Relaxed structures: Fm-3m SrF2(110) on F-43m CuI(110)

1 cell of SrF2(110) on 1 of CuI(110), with [1-10] along [1-10]; the film is strained by +3.7% and +3.7% in the plane and −3.1% along its normal. The learned potential PET-MAD placed the film on the substrate, for up to three pairs of terminations. DFT then relaxed up to 6 Å on each side of the interface, with the rest of the substrate held and the rest of the film rigid, and the same atoms of each slab alone.

The interface (9 Cu, 18 F, 9 I and 9 Sr atoms), relaxed in r2SCAN+rVV10:
45
Lattice="4.2321 0 0 0 5.9851 0 0 0 48" pbc="T T F"
I 2.1 1.431 6.505
Cu 4.214 0.667 7.696
Cu 2.138 2.717 8.687
I 0.013 4.346 8.819
Cu 0.006 5.941 10.821
I 2.12 1.448 10.943
Cu 2.116 2.993 13.017
I 0 4.489 13.017
Cu 0 0 15.133
I 2.116 1.496 15.133
Cu 2.116 2.993 17.249
I 0 4.489 17.249
I 2.126 1.46 19.338
Cu 0.01 5.95 19.401
Cu 2.135 2.951 21.434
I 0.019 4.443 21.523
Cu 0.028 0.03 23.527
I 2.144 1.45 23.534
F 0.034 5.463 25.537
Sr 2.151 3.99 25.78
F 0.034 2.799 25.92
Sr 0.035 1.04 27.585
F 2.152 5.535 27.62
F 2.151 2.453 27.69
F 0.036 2.542 29.617
Sr 2.152 4.004 29.625
F 0.037 5.474 29.593
Sr 0.037 1.01 31.583
F 2.153 2.473 31.584
F 2.153 5.533 31.584
F 0.037 2.54 33.561
Sr 2.154 4.003 33.561
F 0.037 5.465 33.561
Sr 0.037 1.01 35.538
F 2.153 2.473 35.538
F 2.153 5.533 35.538
F 0.038 2.533 37.526
Sr 2.152 4.003 37.487
F 0.037 5.471 37.526
F 2.154 2.473 39.47
F 2.154 5.532 39.469
Sr 0.035 1.011 39.575
Sr 2.153 4.003 41.31
F 0.041 2.646 41.442
F 0.039 5.361 41.438

The strained slab of Fm-3m SrF2(110) alone (18 F and 9 Sr atoms), relaxed in r2SCAN+rVV10:
27
Lattice="4.2321 0 0 0 5.9851 0 0 0 28.8" pbc="T T F"
F 0.047 2.622 6.519
F 0.045 5.337 6.523
Sr 2.16 3.979 6.651
Sr 0.043 0.987 8.386
F 2.16 2.449 8.491
F 2.16 5.508 8.492
F 0.044 2.508 10.436
F 0.044 5.447 10.436
Sr 2.159 3.978 10.473
Sr 0.044 0.985 12.422
F 2.159 2.448 12.422
F 2.16 5.508 12.422
F 0.044 2.515 14.4
Sr 2.16 3.978 14.4
F 0.043 5.44 14.4
Sr 0.044 0.985 16.377
F 2.159 2.448 16.377
F 2.16 5.508 16.377
Sr 2.158 3.978 18.325
F 0.044 2.508 18.365
F 0.044 5.446 18.365
F 2.16 2.448 20.309
F 2.16 5.508 20.308
Sr 0.042 0.986 20.413
Sr 2.16 3.978 22.149
F 0.048 2.621 22.281
F 0.046 5.336 22.276
